Relaxed surfaces of TaBiRu (F-43m)

Miller indices refer to the conventional cell with roughly a = 6.3 Å. A slab's termination, or an adsorbate's site, needn't be the most stable one. Unless it was free, the lattice is the bulk crystal's, which may come from another functional.

A (311) slab (8 Bi, 8 Ru and 8 Ta atoms), relaxed in r2SCAN+rVV10 with the first 10 atoms held:
24
Lattice="4.4159 0 0 -2.208 7.323 0 0 0 29.493" pbc="T T F"
Bi 2.208 5.992 11.687
Ta 2.208 0.666 12.628
Ru 0 5.326 13.099
Bi 0 2.663 13.57
Ta 2.208 4.66 14.511
Ru 2.208 1.997 14.982
Bi 0 6.657 15.453
Ta 0 1.331 16.394
Ru 2.208 5.992 16.865
Bi 2.208 3.329 17.336
Ru 2.21 0.517 7.599
Bi 0 5.168 7.794
Ta 2.208 7.216 8.843
Ru 2.208 4.709 9.381
Bi 2.208 2.02 9.773
Ta 0 3.995 10.696
Ru 0 1.315 11.236
Ta 0 5.332 18.209
Ru 0 2.736 18.81
Bi 0 0.061 19.359
Ta 2.208 1.927 20.105
Ta 2.208 4.583 20.169
Ru 0 6.058 20.482
Bi 0 3.324 21.717

A (100) slab (10 Bi, 10 Ru and 10 Ta atoms), relaxed in r2SCAN+rVV10:
30
Lattice="6.2451 0 0 0 6.2451 0 0 0 30.5127" pbc="T T F"
Ru 1.561 4.684 7.704
Bi 3.417 0.295 8.674
Bi 5.95 2.827 8.674
Ta 2.851 3.394 9.234
Ta 0.272 5.974 9.234
Ru 1.561 1.561 10.572
Ru 4.684 4.684 10.572
Ta 0.001 3.125 12.059
Ta 3.121 6.243 12.059
Bi 6.235 0.01 12.183
Bi 3.133 3.113 12.183
Ru 4.684 1.561 13.691
Ru 1.561 4.684 13.691
Ta 0.001 0 15.256
Bi 3.122 0 15.256
Bi 0.001 3.123 15.256
Ta 3.121 3.123 15.256
Ru 1.561 1.561 16.822
Ru 4.684 4.684 16.821
Bi 3.133 3.132 18.33
Bi 6.235 6.235 18.33
Ta 3.121 0.002 18.453
Ta 0.001 3.12 18.453
Ru 4.684 1.561 19.941
Ru 1.561 4.684 19.94
Ta 0.272 0.271 21.279
Ta 2.851 2.851 21.279
Bi 5.95 3.418 21.839
Bi 3.417 5.95 21.839
Ru 1.561 1.561 22.808

A (110) slab (7 Bi, 7 Ru and 7 Ta atoms), relaxed in r2SCAN+rVV10:
21
Lattice="4.4159 0 0 0 6.2451 0 0 0 28.1478" pbc="T T F"
Bi 0 3.347 7.103
Ru 2.208 1.545 7.606
Ta 0 0.078 7.667
Ta 2.208 3.045 9.571
Ru 0 4.68 9.614
Bi 2.208 6.173 9.737
Bi 0 3.1 11.834
Ru 2.208 1.527 11.888
Ta 0 6.219 11.888
Ta 2.208 3.092 14.074
Ru 0 4.654 14.074
Bi 2.208 6.203 14.074
Ru 2.208 1.527 16.259
Bi 0 3.1 16.313
Ta 0 6.219 16.26
Bi 2.208 6.173 18.41
Ru 0 4.68 18.534
Ta 2.208 3.045 18.577
Ta 0 0.078 20.48
Ru 2.208 1.545 20.542
Bi 0 3.347 21.045

A (111) slab (4 Bi, 4 Ru and 4 Ta atoms), relaxed in r2SCAN+rVV10 with the first 6 atoms held:
12
Lattice="4.4159 0 0 -2.208 3.8243 0 0 0 27.5196" pbc="T T F"
Bi 2.208 1.275 11.056
Ru 0 0 11.957
Ta 0 2.55 12.858
Bi 0 0 14.661
Ru 0 2.55 15.563
Ta 2.208 1.275 16.464
Bi 0 2.55 7.486
Ru 2.208 1.275 8.389
Ta 0 0 9.229
Bi 0 2.55 18.283
Ru 2.208 1.275 19.203
Ta 0 0 19.933
